Relaxed crystal structures

Cr2CAs (P63/mmc), relaxed in PBEsol:
{"group": "P6_3/mmc", "cell": {"a": 2.98, "c": 11.34}, "sites": [["Cr", "4f", "1/3", "2/3", 0.5868], ["As", "2c", "1/3", "2/3", 0.25], ["C", "2a", 0, 0, 0]]}

YCrC2 (P63/mmc), relaxed in r2SCAN:
{"group": "P6_3/mmc", "cell": {"a": 3.401, "c": 9.581}, "sites": [["C", "4f", "1/3", "2/3", 0.6725], ["Cr", "2c", "1/3", "2/3", 0.25], ["Y", "2a", 0, 0, 0]]}

SrCrC2 (P63/mmc), relaxed in PBEsol:
{"group": "P6_3/mmc", "cell": {"a": 3.312, "c": 10.657}, "sites": [["C", "4f", "1/3", "2/3", 0.6804], ["Cr", "2c", "1/3", "2/3", 0.25], ["Sr", "2a", 0, 0, 0]]}

LaCrC2 (P63/mmc), relaxed in r2SCAN:
{"group": "P6_3/mmc", "cell": {"a": 3.418, "c": 10.637}, "sites": [["C", "4f", "1/3", "2/3", 0.6811], ["Cr", "2c", "1/3", "2/3", 0.25], ["La", "2a", 0, 0, 0]]}

ScFeC2 (P63/mmc), relaxed in PBEsol:
{"group": "P6_3/mmc", "cell": {"a": 3.245, "c": 8.72}, "sites": [["C", "4f", "1/3", "2/3", 0.6665], ["Fe", "2c", "1/3", "2/3", 0.25], ["Sc", "2a", 0, 0, 0]]}

Fe2GaC (P63/mmc), relaxed in r2SCAN:
{"group": "P6_3/mmc", "cell": {"a": 2.82, "c": 12.255}, "sites": [["Fe", "4f", "1/3", "2/3", 0.5855], ["Ga", "2c", "1/3", "2/3", 0.25], ["C", "2a", 0, 0, 0]]}

ScFeC2 (P63/mmc), relaxed in r2SCAN:
{"group": "P6_3/mmc", "cell": {"a": 3.314, "c": 8.762}, "sites": [["C", "4f", "1/3", "2/3", 0.6666], ["Fe", "2c", "1/3", "2/3", 0.25], ["Sc", "2a", 0, 0, 0]]}
